Relaxed surfaces of FePd7 (I4/mmm)

Miller indices refer to the conventional cell with roughly a = 3.9 Å, c = 15.7 Å. A slab's termination, or an adsorbate's site, needn't be the most stable one. Unless it was free, the lattice is the bulk crystal's, which may come from another functional.

A (001) slab (1 Fe and 7 Pd atoms, net moment 5.3 μB), relaxed in RPBE with the first 4 atoms held:
8
Lattice="3.9587 0 0 0 3.9587 0 0 0 20.1394" pbc="T T F"
Pd 0 0 5.921
Pd 1.979 1.979 5.965
Pd 1.979 0 7.95
Pd 0 1.979 7.95
Fe 0 0 9.868
Pd 1.979 1.979 9.852
Pd 1.979 0 11.727
Pd 0 1.979 11.727

A (001) slab with H added as an adsorbate (2 Fe, 1 H and 14 Pd atoms, net moment 10.1 μB), relaxed in RPBE with the first 8 atoms held:
17
Lattice="3.9587 3.9587 0 -3.9587 3.9587 0 0 0 20.1394" pbc="T T F"
Pd 0 1.979 5.918
Pd -1.979 3.959 5.918
Pd 1.979 3.959 5.918
Pd 0 5.938 5.918
Fe 0 0 7.79
Pd -1.979 1.979 7.79
Pd 1.979 1.979 7.79
Fe 0 3.959 7.79
Pd 0 1.979 9.674
Pd -1.979 3.959 9.699
Pd 1.979 3.959 9.699
Pd 0 5.938 9.729
Pd 0 0.031 11.741
Pd 0 3.928 11.741
Pd -1.974 5.938 11.711
Pd 1.974 5.938 11.711
H 0 1.979 12.06

A (001) slab with H added as an adsorbate (2 Fe, 1 H and 14 Pd atoms, net moment 10.2 μB), relaxed in RPBE with the first 8 atoms held:
17
Lattice="3.9587 3.9587 0 -3.9587 3.9587 0 0 0 20.1394" pbc="T T F"
Pd 0 0 5.921
Pd 0 3.959 5.921
Pd -1.979 1.979 5.965
Pd 1.979 1.979 5.965
Pd 0 1.979 7.95
Pd -1.979 3.959 7.95
Pd 1.979 3.959 7.95
Pd 0 5.938 7.95
Pd -1.979 1.979 9.839
Fe 0 0 9.854
Pd 1.979 1.979 9.876
Fe 0 3.959 9.854
Pd -0.009 1.979 11.75
Pd -1.979 3.95 11.75
Pd 1.979 3.968 11.75
Pd 0.009 5.938 11.75
H -1.979 1.979 12.116

A (001) slab with H added as an adsorbate (2 Fe, 1 H and 14 Pd atoms, net moment 10.1 μB), relaxed in RPBE with the first 8 atoms held:
17
Lattice="3.9587 3.9587 0 -3.9587 3.9587 0 0 0 20.1394" pbc="T T F"
Pd 0 1.979 5.918
Pd -1.979 3.959 5.918
Pd 1.979 3.959 5.918
Pd 0 5.938 5.918
Fe 0 0 7.79
Pd -1.979 1.979 7.79
Pd 1.979 1.979 7.79
Fe 0 3.959 7.79
Pd -0.002 1.981 9.7
Pd -1.978 3.957 9.7
Pd 1.983 3.96 9.695
Pd 0.001 5.942 9.695
Pd 0.009 0.009 11.736
Pd -1.979 1.98 11.688
Pd 1.984 1.984 11.72
Pd -0.001 3.958 11.71
H 2.975 2.975 12.716

A (114) slab with H added as an adsorbate (4 Fe, 1 H and 28 Pd atoms, net moment 21.3 μB), relaxed in RPBE with the first 16 atoms held:
33
Lattice="5.5984 0 0 2.7992 9.6728 0 0 0 21.2116" pbc="T T F"
Pd 1.375 2.348 5.903
Pd 4.224 2.348 5.903
Pd 4.199 7.305 5.949
Pd 6.997 7.305 5.949
Pd 5.598 9.638 5.913
Pd 2.799 4.842 5.988
Pd 5.598 4.822 5.954
Fe 5.598 0.031 6.112
Pd 1.409 0.748 8.182
Pd 4.19 0.748 8.182
Pd 2.799 3.213 8.219
Pd 5.598 3.233 8.23
Pd 2.799 8.045 8.194
Fe 5.598 8.059 8.15
Pd 4.202 5.704 8.284
Pd 6.995 5.704 8.284
Pd 4.193 8.789 10.435
Pd 6.999 8.789 10.434
Pd 2.797 1.607 10.507
Pd 5.597 1.589 10.497
Pd 1.409 4.069 10.534
Pd 4.188 4.068 10.532
Pd 5.597 6.446 10.519
Fe 2.797 6.43 10.56
Fe 5.593 4.791 12.597
Pd 5.597 9.633 12.734
Pd 2.799 4.86 12.802
Pd 4.196 7.187 12.771
Pd 6.994 7.186 12.773
Pd 2.795 9.644 12.808
Pd 1.392 2.475 12.858
Pd 4.202 2.475 12.858
H 5.598 1.564 13.617

A (114) slab with H added as an adsorbate (4 Fe, 1 H and 28 Pd atoms, net moment 21.3 μB), relaxed in RPBE with the first 16 atoms held:
33
Lattice="5.5984 0 0 2.7992 9.6728 0 0 0 21.2116" pbc="T T F"
Pd 1.375 2.348 5.903
Pd 4.224 2.348 5.903
Pd 4.199 7.305 5.949
Pd 6.997 7.305 5.949
Pd 5.598 9.638 5.913
Pd 2.799 4.842 5.988
Pd 5.598 4.822 5.954
Fe 5.598 0.031 6.112
Pd 1.409 0.748 8.182
Pd 4.19 0.748 8.182
Pd 2.799 3.213 8.219
Pd 5.598 3.233 8.23
Pd 2.799 8.045 8.194
Fe 5.598 8.059 8.15
Pd 4.202 5.704 8.284
Pd 6.995 5.704 8.284
Pd 4.195 8.785 10.434
Pd 6.999 8.784 10.434
Pd 2.797 1.605 10.495
Pd 5.596 1.589 10.484
Pd 1.409 4.075 10.537
Pd 4.187 4.074 10.537
Pd 5.596 6.451 10.528
Fe 2.797 6.433 10.576
Fe 5.596 4.791 12.605
Pd 5.595 9.654 12.729
Pd 5.593 0.022 12.758
Pd 1.374 2.475 12.813
Pd 4.219 2.476 12.812
Pd 4.199 7.211 12.818
Pd 6.987 7.208 12.819
Pd 2.797 4.847 12.856
H 2.795 6.455 13.722

A (114) slab with Pd16 beyond the crystal's formula (3 Fe and 37 Pd atoms, net moment 23.9 μB), relaxed in r2SCAN:
40
Lattice="5.5036 0 0 2.7518 9.5008 0 0 0 23.3336" pbc="T T F"
Pd 2.753 9.486 7.141
Pd 1.373 2.354 7.18
Pd 4.131 2.354 7.18
Pd 2.753 4.736 7.214
Pd 5.505 4.731 7.192
Pd 4.144 7.119 7.211
Pd 6.865 7.119 7.211
Pd 5.504 9.462 7.178
Pd 1.39 0.724 9.422
Pd 4.115 0.724 9.422
Pd 2.753 3.144 9.444
Pd 2.753 7.883 9.446
Fe 5.505 7.916 9.352
Pd 5.504 3.17 9.456
Pd 4.129 5.579 9.48
Pd 6.88 5.579 9.481
Pd 4.131 8.624 11.627
Pd 6.876 8.624 11.627
Pd 5.504 1.547 11.655
Pd 2.752 1.577 11.679
Pd 1.372 4.001 11.706
Pd 4.131 4.001 11.707
Fe 2.752 6.313 11.667
Pd 5.504 6.313 11.667
Pd 1.362 2.4 13.911
Pd 4.14 2.4 13.912
Pd 2.751 4.742 13.887
Pd 4.127 7.046 13.853
Pd 6.878 7.047 13.853
Pd 2.751 9.481 13.889
Pd 5.503 9.456 13.878
Fe 5.503 4.709 13.982
Pd 4.142 5.507 16.123
Pd 6.863 5.506 16.123
Pd 2.751 7.889 16.12
Pd 5.502 7.894 16.142
Pd 1.378 0.77 16.154
Pd 4.124 0.771 16.154
Pd 2.751 3.14 16.192
Pd 5.503 3.163 16.156

A (114) slab (5 Fe and 35 Pd atoms, net moment 29.6 μB), relaxed in r2SCAN:
40
Lattice="5.5036 0 0 2.7518 9.5008 0 0 0 23.3336" pbc="T T F"
Pd 1.352 2.304 7.166
Pd 4.152 2.304 7.166
Pd 2.752 4.748 7.223
Pd 5.504 4.732 7.202
Pd 4.128 7.171 7.197
Pd 6.879 7.171 7.197
Pd 5.504 9.464 7.161
Fe 5.504 0.029 7.341
Pd 1.385 0.728 9.391
Pd 4.118 0.728 9.391
Pd 2.752 3.151 9.434
Pd 2.752 7.893 9.413
Fe 5.504 7.902 9.355
Pd 5.504 3.171 9.457
Pd 4.13 5.586 9.478
Pd 6.877 5.586 9.478
Pd 4.13 8.628 11.612
Pd 6.877 8.628 11.612
Pd 5.504 1.542 11.657
Pd 2.752 1.583 11.676
Pd 1.373 3.997 11.721
Pd 4.13 3.997 11.721
Fe 2.752 6.313 11.667
Pd 5.504 6.313 11.667
Pd 1.367 2.396 13.943
Pd 4.137 2.396 13.943
Pd 2.752 4.732 13.921
Pd 4.13 7.04 13.856
Pd 6.877 7.04 13.856
Pd 2.752 9.474 13.899
Pd 5.504 9.455 13.877
Fe 5.504 4.724 13.979
Fe 2.752 3.095 15.993
Pd 4.128 5.454 16.136
Pd 6.879 5.454 16.136
Pd 2.752 7.877 16.11
Pd 5.504 7.893 16.132
Pd 1.4 0.821 16.168
Pd 4.104 0.821 16.168
Pd 5.504 3.161 16.173

A (114) slab with Pd14 beyond the crystal's formula (3 Fe and 35 Pd atoms, net moment 23.2 μB), relaxed in r2SCAN:
38
Lattice="5.5036 0 0 2.7518 9.5008 0 0 0 23.3336" pbc="T T F"
Pd 1.374 2.346 7.215
Pd 4.13 2.346 7.215
Pd 2.752 4.731 7.227
Pd 5.505 4.705 7.212
Pd 4.147 7.102 7.247
Pd 6.862 7.102 7.247
Pd 5.505 9.454 7.246
Pd 1.371 0.715 9.39
Pd 4.133 0.716 9.39
Pd 2.752 7.9 9.408
Fe 5.504 7.91 9.378
Pd 2.752 3.131 9.466
Pd 5.504 3.162 9.477
Pd 4.125 5.575 9.493
Pd 6.883 5.575 9.494
Pd 5.504 1.543 11.639
Pd 4.129 8.627 11.608
Pd 6.878 8.627 11.609
Pd 2.752 1.582 11.695
Pd 1.375 3.999 11.725
Pd 4.129 3.999 11.725
Fe 2.752 6.313 11.667
Pd 5.504 6.313 11.667
Pd 4.124 7.051 13.84
Pd 6.883 7.051 13.84
Pd 1.381 2.409 13.944
Pd 4.122 2.409 13.943
Pd 2.751 4.725 13.926
Pd 2.751 9.494 13.868
Pd 5.503 9.464 13.857
Fe 5.503 4.716 13.956
Pd 1.377 0.779 16.119
Pd 4.125 0.778 16.119
Pd 5.503 3.172 16.087
Pd 4.145 5.524 16.087
Pd 6.861 5.524 16.087
Pd 2.752 7.894 16.107
Pd 5.503 7.921 16.122

A (114) slab (4 Fe and 28 Pd atoms, net moment 23.7 μB), relaxed in r2SCAN:
32
Lattice="5.5036 0 0 2.7518 9.5008 0 0 0 21.0906" pbc="T T F"
Pd 1.352 2.307 7.157
Pd 4.151 2.308 7.157
Pd 5.504 4.734 7.202
Pd 2.751 4.756 7.234
Pd 4.13 7.172 7.199
Pd 6.878 7.172 7.198
Pd 5.504 9.468 7.16
Fe 5.503 0.032 7.345
Pd 1.384 0.732 9.39
Pd 4.119 0.732 9.39
Pd 2.752 3.152 9.429
Pd 5.503 3.173 9.44
Pd 2.752 7.895 9.405
Fe 5.504 7.912 9.36
Pd 4.131 5.596 9.491
Pd 6.876 5.595 9.49
Pd 4.125 8.624 11.6
Pd 6.883 8.624 11.6
Pd 5.504 1.545 11.65
Pd 2.752 1.566 11.662
Pd 1.385 3.987 11.7
Pd 4.12 3.987 11.7
Fe 2.752 6.308 11.731
Pd 5.504 6.324 11.685
Fe 5.504 4.687 13.745
Pd 1.353 2.411 13.933
Pd 4.152 2.411 13.933
Pd 2.752 4.751 13.931
Pd 4.126 7.047 13.892
Pd 6.88 7.047 13.892
Pd 2.752 9.485 13.888
Pd 5.504 9.464 13.856

A (114) slab with H added as an adsorbate (8 Fe, 1 H and 56 Pd atoms, net moment 46 μB), relaxed in r2SCAN with the first 32 atoms held:
65
Lattice="2.7518 9.5008 0 -11.0072 0 0 0 0 21.0906" pbc="T T F"
Pd -9.655 2.307 5.907
Pd -6.857 2.308 5.907
Pd -4.152 2.307 5.907
Pd -1.353 2.308 5.907
Pd -6.877 7.172 5.949
Pd -4.129 7.172 5.948
Pd -1.374 7.172 5.949
Pd 1.375 7.172 5.948
Pd -5.503 9.468 5.91
Pd 0 9.468 5.91
Pd -5.504 4.734 5.952
Pd 0 4.734 5.952
Pd -8.256 4.756 5.984
Pd -2.752 4.756 5.984
Fe -5.504 0.032 6.095
Fe 0 0.032 6.095
Pd -9.623 0.732 8.14
Pd -6.888 0.732 8.14
Pd -4.12 0.732 8.14
Pd -1.385 0.732 8.14
Fe -5.504 7.912 8.11
Fe 0 7.912 8.11
Pd -8.256 3.152 8.179
Pd -5.504 3.173 8.19
Pd -2.752 3.152 8.179
Pd 0 3.173 8.19
Pd -6.876 5.596 8.241
Pd -4.131 5.595 8.24
Pd -1.373 5.596 8.241
Pd 1.373 5.595 8.24
Pd -8.256 7.895 8.155
Pd -2.752 7.895 8.155
Pd -5.503 1.55 10.413
Pd 0.001 1.55 10.404
Pd -8.253 1.566 10.415
Pd -2.75 1.571 10.423
Pd -5.5 6.325 10.435
Pd 0.001 6.329 10.434
Pd -6.881 8.626 10.352
Pd -4.119 8.627 10.355
Pd -1.378 8.63 10.358
Pd 1.381 8.628 10.355
Pd -9.623 3.99 10.451
Pd -6.888 3.989 10.45
Pd -4.122 3.986 10.457
Pd -1.384 3.991 10.45
Fe -8.255 6.31 10.481
Fe -2.751 6.308 10.481
Fe -5.517 4.692 12.498
Fe 0 4.689 12.496
Pd -6.884 7.049 12.643
Pd -4.132 7.037 12.647
Pd -1.375 7.035 12.648
Pd 1.383 7.042 12.643
Pd -8.257 9.485 12.638
Pd -5.511 9.462 12.61
Pd 0.025 9.458 12.645
Pd -9.646 2.415 12.686
Pd -6.866 2.421 12.692
Pd -4.14 2.427 12.712
Pd -1.334 2.426 12.694
Pd -8.255 4.753 12.685
Pd -2.756 4.754 12.681
Pd -2.787 9.459 12.666
H -4.151 0.737 13.423

A (114) slab with H added as an adsorbate (8 Fe, 1 H and 56 Pd atoms, net moment 46.1 μB), relaxed in r2SCAN with the first 32 atoms held:
65
Lattice="2.7518 9.5008 0 -11.0072 0 0 0 0 21.0906" pbc="T T F"
Pd -9.655 2.307 5.907
Pd -6.857 2.308 5.907
Pd -4.152 2.307 5.907
Pd -1.353 2.308 5.907
Pd -6.877 7.172 5.949
Pd -4.129 7.172 5.948
Pd -1.374 7.172 5.949
Pd 1.375 7.172 5.948
Pd -5.503 9.468 5.91
Pd 0 9.468 5.91
Pd -5.504 4.734 5.952
Pd 0 4.734 5.952
Pd -8.256 4.756 5.984
Pd -2.752 4.756 5.984
Fe -5.504 0.032 6.095
Fe 0 0.032 6.095
Pd -9.623 0.732 8.14
Pd -6.888 0.732 8.14
Pd -4.12 0.732 8.14
Pd -1.385 0.732 8.14
Fe -5.504 7.912 8.11
Fe 0 7.912 8.11
Pd -8.256 3.152 8.179
Pd -5.504 3.173 8.19
Pd -2.752 3.152 8.179
Pd 0 3.173 8.19
Pd -6.876 5.596 8.241
Pd -4.131 5.595 8.24
Pd -1.373 5.596 8.241
Pd 1.373 5.595 8.24
Pd -8.256 7.895 8.155
Pd -2.752 7.895 8.155
Pd -4.125 8.626 10.35
Pd -5.503 1.548 10.404
Pd -8.256 1.57 10.419
Pd -2.749 1.569 10.419
Pd 0.001 1.55 10.417
Pd -4.118 3.988 10.449
Pd -5.503 6.326 10.434
Pd 0.002 6.323 10.435
Pd -6.883 8.627 10.352
Pd -1.377 8.625 10.351
Pd 1.381 8.625 10.353
Pd -9.619 3.989 10.456
Pd -6.886 3.99 10.45
Pd -1.383 3.987 10.456
Fe -8.254 6.31 10.481
Fe -2.751 6.308 10.481
Fe -5.499 4.683 12.494
Fe -0.002 4.693 12.493
Pd -6.876 7.046 12.644
Pd -4.126 7.046 12.642
Pd -1.379 7.042 12.642
Pd 1.376 7.041 12.646
Pd -5.487 9.458 12.608
Pd -2.751 9.481 12.637
Pd -0.012 9.453 12.608
Pd -9.63 2.416 12.728
Pd -6.854 2.414 12.688
Pd -4.15 2.413 12.687
Pd -1.376 2.413 12.728
Pd -8.247 4.757 12.682
Pd -2.757 4.754 12.683
Pd -8.254 9.454 12.674
H 0.002 1.52 13.499

A (114) slab with H added as an adsorbate (8 Fe, 1 H and 56 Pd atoms, net moment 46 μB), relaxed in r2SCAN with the first 32 atoms held:
65
Lattice="2.7518 9.5008 0 -11.0072 0 0 0 0 21.0906" pbc="T T F"
Pd -9.655 2.307 5.907
Pd -6.857 2.308 5.907
Pd -4.152 2.307 5.907
Pd -1.353 2.308 5.907
Pd -6.877 7.172 5.949
Pd -4.129 7.172 5.948
Pd -1.374 7.172 5.949
Pd 1.375 7.172 5.948
Pd -5.503 9.468 5.91
Pd 0 9.468 5.91
Pd -5.504 4.734 5.952
Pd 0 4.734 5.952
Pd -8.256 4.756 5.984
Pd -2.752 4.756 5.984
Fe -5.504 0.032 6.095
Fe 0 0.032 6.095
Pd -9.623 0.732 8.14
Pd -6.888 0.732 8.14
Pd -4.12 0.732 8.14
Pd -1.385 0.732 8.14
Fe -5.504 7.912 8.11
Fe 0 7.912 8.11
Pd -8.256 3.152 8.179
Pd -5.504 3.173 8.19
Pd -2.752 3.152 8.179
Pd 0 3.173 8.19
Pd -6.876 5.596 8.241
Pd -4.131 5.595 8.24
Pd -1.373 5.596 8.241
Pd 1.373 5.595 8.24
Pd -8.256 7.895 8.155
Pd -2.752 7.895 8.155
Pd -6.883 8.625 10.35
Pd -5.503 1.546 10.402
Pd 0.001 1.549 10.413
Pd -8.262 1.571 10.423
Pd -2.745 1.569 10.423
Pd -6.885 3.987 10.448
Pd -4.119 3.986 10.448
Pd -5.502 6.325 10.434
Pd 0 6.324 10.433
Pd -4.126 8.627 10.35
Pd -1.377 8.626 10.351
Pd 1.38 8.623 10.351
Pd -9.621 3.991 10.457
Pd -1.383 3.99 10.458
Fe -8.252 6.307 10.48
Fe -2.753 6.307 10.48
Fe -5.502 4.688 12.495
Fe 0.001 4.727 12.494
Pd -6.877 7.05 12.642
Pd -4.125 7.049 12.643
Pd -1.381 7.038 12.642
Pd 1.379 7.039 12.643
Pd -8.255 9.465 12.639
Pd -5.499 9.456 12.609
Pd -2.75 9.482 12.636
Pd -0.002 9.452 12.61
Pd -9.615 2.397 12.719
Pd -6.849 2.407 12.685
Pd -4.156 2.406 12.685
Pd -1.392 2.393 12.719
Pd -8.233 4.756 12.682
Pd -2.771 4.754 12.683
H -0.001 2.987 13.563

A (114) slab with O added as an adsorbate (8 Fe, 1 O and 56 Pd atoms, net moment 45.8 μB), relaxed in r2SCAN with the first 32 atoms held:
65
Lattice="2.7518 9.5008 0 -11.0072 0 0 0 0 21.0906" pbc="T T F"
Pd -9.655 2.307 5.907
Pd -6.857 2.308 5.907
Pd -4.152 2.307 5.907
Pd -1.353 2.308 5.907
Pd -6.877 7.172 5.949
Pd -4.129 7.172 5.948
Pd -1.374 7.172 5.949
Pd 1.375 7.172 5.948
Pd -5.503 9.468 5.91
Pd 0 9.468 5.91
Pd -5.504 4.734 5.952
Pd 0 4.734 5.952
Pd -8.256 4.756 5.984
Pd -2.752 4.756 5.984
Fe -5.504 0.032 6.095
Fe 0 0.032 6.095
Pd -9.623 0.732 8.14
Pd -6.888 0.732 8.14
Pd -4.12 0.732 8.14
Pd -1.385 0.732 8.14
Fe -5.504 7.912 8.11
Fe 0 7.912 8.11
Pd -8.256 3.152 8.179
Pd -5.504 3.173 8.19
Pd -2.752 3.152 8.179
Pd 0 3.173 8.19
Pd -6.876 5.596 8.241
Pd -4.131 5.595 8.24
Pd -1.373 5.596 8.241
Pd 1.373 5.595 8.24
Pd -8.256 7.895 8.155
Pd -2.752 7.895 8.155
Pd -6.881 8.624 10.345
Pd -4.129 8.629 10.345
Pd -1.377 8.637 10.346
Pd 1.381 8.632 10.348
Pd -5.506 1.549 10.397
Pd 0.002 1.549 10.41
Pd -8.269 1.577 10.431
Pd -2.738 1.58 10.429
Pd -6.887 3.985 10.444
Pd -4.118 3.985 10.444
Pd -5.501 6.322 10.434
Pd -0.002 6.34 10.421
Pd -9.63 3.998 10.468
Pd -1.375 3.997 10.469
Fe -8.257 6.302 10.478
Fe -2.749 6.304 10.474
Fe -5.502 4.685 12.494
Fe -0.001 4.815 12.581
Pd -6.869 7.053 12.641
Pd -4.125 7.057 12.638
Pd -1.395 7.056 12.63
Pd 1.387 7.052 12.633
Pd -8.25 9.445 12.635
Pd -5.497 9.452 12.605
Pd -2.755 9.483 12.636
Pd -0.007 9.454 12.604
Pd -1.431 2.341 12.743
Pd -9.573 2.353 12.743
Pd -6.839 2.401 12.684
Pd -4.169 2.398 12.682
Pd -8.205 4.759 12.676
Pd -2.799 4.752 12.679
O -0.005 3.405 13.74

A (114) slab with O added as an adsorbate (8 Fe, 1 O and 56 Pd atoms, net moment 46.2 μB), relaxed in r2SCAN with the first 32 atoms held:
65
Lattice="2.7518 9.5008 0 -11.0072 0 0 0 0 21.0906" pbc="T T F"
Pd -9.655 2.307 5.907
Pd -6.857 2.308 5.907
Pd -4.152 2.307 5.907
Pd -1.353 2.308 5.907
Pd -6.877 7.172 5.949
Pd -4.129 7.172 5.948
Pd -1.374 7.172 5.949
Pd 1.375 7.172 5.948
Pd -5.503 9.468 5.91
Pd 0 9.468 5.91
Pd -5.504 4.734 5.952
Pd 0 4.734 5.952
Pd -8.256 4.756 5.984
Pd -2.752 4.756 5.984
Fe -5.504 0.032 6.095
Fe 0 0.032 6.095
Pd -9.623 0.732 8.14
Pd -6.888 0.732 8.14
Pd -4.12 0.732 8.14
Pd -1.385 0.732 8.14
Fe -5.504 7.912 8.11
Fe 0 7.912 8.11
Pd -8.256 3.152 8.179
Pd -5.504 3.173 8.19
Pd -2.752 3.152 8.179
Pd 0 3.173 8.19
Pd -6.876 5.596 8.241
Pd -4.131 5.595 8.24
Pd -1.373 5.596 8.241
Pd 1.373 5.595 8.24
Pd -8.256 7.895 8.155
Pd -2.752 7.895 8.155
Pd -4.133 8.624 10.342
Pd -1.38 8.636 10.345
Pd 1.371 8.633 10.343
Pd -8.264 1.568 10.409
Pd -5.512 1.552 10.39
Pd -2.745 1.585 10.425
Pd -0.01 1.554 10.407
Pd -5.515 6.326 10.431
Pd 0.001 6.331 10.431
Pd -6.894 8.626 10.353
Pd -9.627 3.993 10.456
Pd -6.889 3.988 10.453
Pd -4.11 4.012 10.471
Pd -1.373 3.995 10.47
Fe -8.265 6.306 10.482
Fe -2.752 6.308 10.475
Fe -5.511 4.684 12.507
Fe 0.075 4.767 12.589
Pd -6.888 7.049 12.648
Pd -4.157 7.057 12.628
Pd -1.416 7.078 12.615
Pd 1.38 7.066 12.634
Pd -5.519 9.453 12.607
Pd -2.781 9.487 12.63
Pd -0.017 9.459 12.604
Pd 2.736 9.474 12.632
Pd -9.649 2.386 12.668
Pd -6.894 2.41 12.684
Pd -4.217 2.377 12.673
Pd -8.253 4.76 12.682
Pd -1.42 2.324 12.783
Pd -2.845 4.748 12.754
O -1.131 4.088 13.77

A (001) slab (2 Fe and 14 Pd atoms, net moment 11.2 μB), relaxed in r2SCAN with the first 8 atoms held:
16
Lattice="3.8916 0 0 0 3.8916 0 0 0 27.7791" pbc="T T F"
Fe 0 0 11.029
Pd 1.946 1.946 11.029
Pd 1.946 0 12.895
Pd 0 1.946 12.895
Pd 0 0 14.918
Pd 1.946 1.946 14.884
Pd 1.946 0 16.907
Pd 0 1.946 16.907
Pd 0 0 7.182
Pd 1.946 1.946 7.211
Pd 1.946 0 9.167
Pd 0 1.946 9.167
Pd 0 0 18.774
Fe 1.946 1.946 18.8
Pd 1.946 0 20.616
Pd 0 1.946 20.616

A (116) slab (12 Fe and 84 Pd atoms, net moment 70.4 μB), relaxed in r2SCAN:
96
Lattice="5.5036 0 0 0 22.6386 0 0 0 25.6005" pbc="T T F"
Pd 0 8.038 7.265
Pd 2.752 8.033 7.28
Pd 1.381 10.379 7.706
Pd 4.123 10.379 7.706
Pd 1.379 21.749 7.743
Pd 4.124 21.749 7.743
Pd 0 1.348 8.057
Pd 0 12.609 8.093
Fe 2.752 1.312 8.275
Fe 2.752 12.61 8.28
Pd 1.406 3.579 8.501
Pd 4.098 3.579 8.501
Pd 1.401 14.873 8.542
Pd 4.102 14.873 8.542
Pd 2.752 5.93 8.941
Pd 0 5.952 8.978
Pd 0 17.238 9.086
Pd 2.752 17.221 9.055
Pd 1.38 19.589 9.475
Pd 4.123 19.589 9.475
Pd 1.379 8.321 9.611
Pd 4.124 8.321 9.611
Fe 0 21.921 9.944
Fe 0 10.623 9.96
Pd 2.752 10.595 10.022
Pd 2.752 21.855 10.019
Pd 1.367 1.56 10.398
Pd 4.137 1.56 10.398
Pd 1.365 12.886 10.43
Pd 4.138 12.886 10.43
Pd 0 3.936 10.875
Pd 2.752 3.958 10.899
Pd 0 15.252 10.931
Pd 2.752 15.265 10.954
Pd 1.376 6.299 11.408
Pd 4.127 6.299 11.408
Pd 1.383 17.642 11.465
Pd 4.121 17.642 11.465
Pd 0 19.92 11.802
Fe 2.752 19.886 11.841
Pd 0 8.585 11.896
Fe 2.752 8.585 11.904
Pd 1.371 10.873 12.311
Pd 4.133 10.873 12.311
Pd 1.37 22.19 12.279
Pd 4.133 22.19 12.279
Pd 0 1.943 12.799
Pd 2.752 1.91 12.764
Pd 2.752 13.231 12.801
Pd 0 13.263 12.837
Pd 1.381 4.301 13.29
Pd 4.123 4.301 13.29
Pd 1.381 15.622 13.322
Pd 4.122 15.622 13.322
Fe 0 6.588 13.697
Pd 2.752 6.588 13.705
Fe 0 17.926 13.76
Pd 2.752 17.892 13.799
Pd 1.369 20.17 14.136
Pd 4.134 20.17 14.136
Pd 1.376 8.874 14.193
Pd 4.128 8.874 14.193
Pd 0 22.547 14.646
Pd 0 11.216 14.702
Pd 2.752 11.237 14.726
Pd 2.752 22.56 14.67
Pd 1.386 2.287 15.17
Pd 4.117 2.287 15.17
Pd 1.385 13.613 15.203
Pd 4.118 13.613 15.203
Pd 0 4.578 15.579
Fe 2.752 4.551 15.641
Pd 0 15.957 15.582
Fe 2.752 15.891 15.656
Pd 1.373 6.852 15.989
Pd 4.131 6.852 15.989
Pd 1.371 18.222 16.125
Pd 4.132 18.222 16.125
Pd 0 20.591 16.546
Pd 2.752 20.574 16.514
Pd 2.752 9.221 16.623
Pd 0 9.243 16.66
Pd 1.351 0.301 17.059
Pd 4.153 0.301 17.059
Pd 1.346 11.595 17.099
Pd 4.158 11.595 17.099
Fe 0 2.563 17.32
Fe 0 13.861 17.325
Pd 2.752 2.564 17.507
Pd 2.752 13.826 17.544
Pd 1.371 4.794 17.895
Pd 4.132 4.794 17.895
Pd 1.372 16.063 17.857
Pd 4.131 16.063 17.857
Pd 0 7.14 18.321
Pd 2.752 7.135 18.336

A (112) slab (8 Fe and 56 Pd atoms, net moment 47.5 μB), relaxed in r2SCAN:
64
Lattice="5.5036 0 0 0 16.4375 0 0 0 24.663" pbc="T T F"
Pd 0 10.809 7.256
Pd 2.752 10.846 7.288
Pd 1.349 8.518 7.828
Pd 4.155 8.518 7.828
Pd 1.345 0.3 7.856
Pd 4.158 0.3 7.856
Pd 2.752 6.322 8.447
Pd 2.752 14.538 8.44
Fe 0 6.422 8.606
Fe 0 14.642 8.614
Pd 1.369 4.156 9.077
Pd 4.135 4.156 9.077
Pd 1.361 12.388 9.052
Pd 4.143 12.388 9.052
Pd 2.752 1.847 9.668
Pd 0 1.859 9.682
Pd 0 10.034 9.786
Pd 2.752 10.015 9.785
Pd 1.386 7.657 10.4
Pd 4.118 7.657 10.4
Pd 1.388 15.917 10.389
Pd 4.115 15.917 10.389
Fe 2.752 5.425 10.967
Pd 0 13.661 11.032
Fe 2.752 13.667 10.965
Pd 0 5.426 11.058
Pd 1.377 3.219 11.691
Pd 4.126 3.219 11.691
Pd 1.374 11.464 11.717
Pd 4.129 11.464 11.717
Pd 0 0.866 12.321
Pd 2.752 0.904 12.332
Pd 0 9.084 12.331
Pd 2.752 9.122 12.342
Pd 1.377 14.961 12.946
Pd 4.126 14.961 12.946
Pd 1.375 6.769 12.972
Pd 4.129 6.769 12.972
Pd 2.752 4.562 13.605
Pd 2.752 12.765 13.631
Fe 0 4.563 13.696
Fe 0 12.758 13.698
Pd 1.366 2.331 14.263
Pd 4.138 2.331 14.263
Pd 1.364 10.508 14.274
Pd 4.14 10.508 14.274
Pd 0 16.411 14.878
Pd 2.752 16.392 14.877
Pd 0 8.141 14.995
Pd 2.752 8.129 14.981
Pd 1.383 5.832 15.586
Pd 4.121 5.832 15.586
Pd 1.391 14.038 15.611
Pd 4.113 14.038 15.611
Fe 2.752 11.784 16.049
Fe 2.752 3.566 16.057
Pd 0 3.666 16.216
Pd 0 11.888 16.223
Pd 1.403 1.47 16.835
Pd 4.101 1.47 16.835
Pd 1.406 9.688 16.807
Pd 4.097 9.688 16.807
Pd 0 15.579 17.375
Pd 2.752 15.616 17.407
